Relaxed structures: I4/mmm VNi3(001) on R-3c LaCuO3(01-12)

5 cells of VNi3(001) on 2 of LaCuO3(01-12), with [2-10] along [2-201]; the film is strained by −0.7% and −2.0% in the plane and +1.4% along its normal. The learned potential PET-MAD placed the film on the substrate, for up to three pairs of terminations. DFT then relaxed up to 6 Å on each side of the interface, with the rest of the substrate held and the rest of the film rigid, and the same atoms of each slab alone.

The interface (12 Cu, 12 La, 60 Ni, 36 O and 20 V atoms), relaxed in r2SCAN+rVV10:
140
Lattice="5.4009 5.4696 0 -5.4009 5.4696 0 0 0 38.4" pbc="T T F"
O -0.026 0.293 6.848
O -0.026 5.763 6.848
O -2.746 7.923 6.859
O 2.654 7.923 6.859
La -0.2 2.618 7.281
La -2.909 5.591 7.281
La 2.492 5.591 7.281
La -0.2 8.088 7.281
O -1.573 4.218 8.746
O 3.828 4.218 8.746
O 1.125 3.992 8.755
O 1.125 9.461 8.755
Cu 2.584 2.756 8.951
Cu -0.118 5.45 8.953
Cu 5.283 5.45 8.953
Cu 2.584 8.226 8.951
O -1.359 1.467 9.099
O -4.061 6.737 9.108
O 1.34 6.737 9.108
O -1.359 6.937 9.099
O -2.783 2.992 10.896
O 2.618 2.992 10.896
O -0.094 5.214 10.9
O -0.094 10.683 10.9
La -0.119 2.738 11.001
La -2.817 5.464 11
La 2.583 5.464 11
La -0.119 8.207 11.001
O 1.159 6.951 12.741
O 1.146 1.499 12.759
O -1.536 6.757 12.763
Cu 2.609 2.765 12.916
Cu 5.323 5.448 12.919
Cu -0.092 5.464 12.907
O 3.835 6.682 12.85
Cu 2.639 8.198 12.918
O -3.998 4.2 13.021
O 1.358 4.216 13.067
O -1.296 3.962 13.166
O -1.318 9.448 13.16
La -2.739 5.615 14.559
La 2.516 5.484 14.658
La 0.059 8.192 14.659
La -0.051 2.651 14.76
O 0.235 0.238 15.04
O 2.434 2.527 15.131
O 0.033 5.856 15.072
O 2.509 7.821 15.057
O -2.228 4.491 16.632
Cu 4.816 5.17 16.569
Cu -2.575 2.654 16.958
Cu 2.249 2.712 17.026
Cu 0.076 5.737 17.001
O 0.67 3.869 17.282
O -0.849 1.601 17.381
O 3.55 4.255 17.581
O 1.964 6.476 17.63
O -1.591 6.879 17.763
O 0.363 8.502 17.953
V -2.474 5.222 18.161
O -4.175 5.868 18.241
V -1.327 8.588 18.905
V -0.489 1.115 18.994
V 0.513 4.048 19.027
Ni 2.751 5.298 18.958
V 1.457 7.45 19.053
Ni 1.722 1.964 19.313
Ni -1.804 3.294 19.295
Ni -0.65 6.211 19.313
Ni 0.79 9.793 19.297
Ni -0.008 2.562 20.927
Ni 2.216 3.651 20.873
Ni 4.341 4.752 20.893
Ni 1.106 5.818 20.875
Ni 3.244 6.912 20.88
Ni -1.082 4.727 21.044
Ni 0.011 8.027 20.977
Ni -3.238 3.645 21.107
Ni -4.299 5.852 21.096
Ni -2.13 6.937 21.05
Ni -0.56 0.928 22.724
Ni 0.571 4.197 22.71
V 2.718 5.279 22.731
Ni 1.641 7.449 22.728
Ni -1.604 8.591 22.726
V 1.637 2.04 22.757
V -1.61 3.085 22.78
Ni -2.669 5.299 22.764
V -0.505 6.378 22.759
V 0.535 9.687 22.762
Ni 0.015 2.561 24.55
Ni -3.225 3.655 24.55
Ni 2.176 3.654 24.552
Ni -1.065 4.748 24.552
Ni 4.336 4.748 24.55
Ni -4.305 5.842 24.552
Ni 1.095 5.842 24.55
Ni -2.145 6.936 24.55
Ni 3.256 6.936 24.552
Ni 0.015 8.03 24.552
V -0.525 0.92 26.354
Ni 1.635 2.014 26.354
Ni -1.605 3.108 26.354
V 0.555 4.202 26.354
V -2.685 5.295 26.354
Ni 2.716 5.295 26.354
Ni -0.525 6.389 26.354
V 1.635 7.483 26.354
V -1.605 8.577 26.354
Ni 0.555 9.671 26.354
Ni 0.016 2.56 28.134
Ni -3.225 3.654 28.134
Ni 2.176 3.654 28.13
Ni -1.064 4.748 28.13
Ni 4.336 4.748 28.134
Ni -4.305 5.842 28.13
Ni 1.096 5.842 28.134
Ni -2.145 6.936 28.134
Ni 3.256 6.936 28.13
Ni 0.016 8.03 28.13
Ni -0.525 0.921 29.937
V 1.636 2.014 29.946
V -1.605 3.108 29.946
Ni 0.555 4.203 29.937
Ni -2.685 5.297 29.937
V 2.716 5.296 29.946
V -0.525 6.39 29.946
Ni 1.635 7.484 29.937
Ni -1.605 8.578 29.937
V 0.555 9.672 29.946
Ni 0.017 2.561 31.621
Ni -3.223 3.655 31.621
Ni 2.177 3.655 31.625
Ni -1.064 4.749 31.625
Ni 4.338 4.749 31.621
Ni -4.304 5.842 31.625
Ni 1.097 5.843 31.621
Ni -2.143 6.937 31.621
Ni 3.257 6.936 31.625
Ni 0.016 8.03 31.625

The strained slab of I4/mmm VNi3(001) alone (60 Ni and 20 V atoms), relaxed in r2SCAN+rVV10:
80
Lattice="5.4009 5.4696 0 -5.4009 5.4696 0 0 0 25.6" pbc="T T F"
V -0.538 0.941 6.526
V 0.542 4.222 6.526
V -2.698 5.317 6.526
V 1.622 7.505 6.526
V -1.618 8.598 6.526
Ni 1.622 2.035 6.636
Ni -1.618 3.129 6.636
Ni 2.702 5.317 6.636
Ni -0.538 6.411 6.636
Ni 0.542 9.693 6.636
Ni 2.162 3.676 8.346
Ni -1.078 4.77 8.346
Ni -4.319 5.864 8.346
Ni 3.242 6.958 8.346
Ni 0.002 8.052 8.346
Ni 0.002 2.582 8.355
Ni -3.239 3.676 8.355
Ni 4.323 4.77 8.355
Ni 1.082 5.864 8.355
Ni -2.158 6.958 8.354
Ni -0.538 0.941 10.146
Ni 0.542 4.223 10.146
Ni -2.699 5.317 10.146
Ni 1.622 7.505 10.146
Ni -1.618 8.599 10.146
V 1.622 2.035 10.179
V -1.619 3.129 10.179
V 2.702 5.317 10.179
V -0.538 6.411 10.179
V 0.542 9.692 10.179
Ni 0.002 2.582 11.958
Ni -3.239 3.676 11.958
Ni 2.162 3.676 11.96
Ni -1.078 4.77 11.96
Ni 4.322 4.77 11.958
Ni -4.319 5.864 11.96
Ni 1.082 5.864 11.958
Ni -2.159 6.958 11.958
Ni 3.242 6.958 11.96
Ni 0.002 8.052 11.96
V -0.538 0.941 13.761
Ni 1.622 2.035 13.761
Ni -1.618 3.129 13.761
V 0.542 4.223 13.761
V -2.699 5.317 13.761
Ni 2.702 5.317 13.761
Ni -0.538 6.411 13.761
V 1.622 7.505 13.761
V -1.618 8.599 13.761
Ni 0.542 9.693 13.761
Ni 0.002 2.582 15.541
Ni -3.238 3.675 15.541
Ni 2.163 3.675 15.537
Ni -1.078 4.769 15.537
Ni 4.323 4.769 15.541
Ni -4.318 5.863 15.537
Ni 1.083 5.863 15.541
Ni -2.158 6.957 15.541
Ni 3.243 6.957 15.537
Ni 0.002 8.051 15.537
Ni -0.538 0.942 17.344
Ni 0.542 4.224 17.344
Ni -2.699 5.318 17.344
Ni 1.622 7.506 17.344
Ni -1.618 8.6 17.344
V 1.622 2.036 17.353
V -1.618 3.13 17.353
V 2.702 5.317 17.353
V -0.538 6.411 17.353
V 0.542 9.693 17.353
Ni 0.004 2.583 19.028
Ni -3.236 3.677 19.028
Ni 2.163 3.676 19.032
Ni -1.077 4.77 19.032
Ni 4.325 4.771 19.028
Ni -4.318 5.864 19.032
Ni 1.084 5.864 19.028
Ni -2.156 6.958 19.028
Ni 3.244 6.958 19.032
Ni 0.003 8.052 19.032
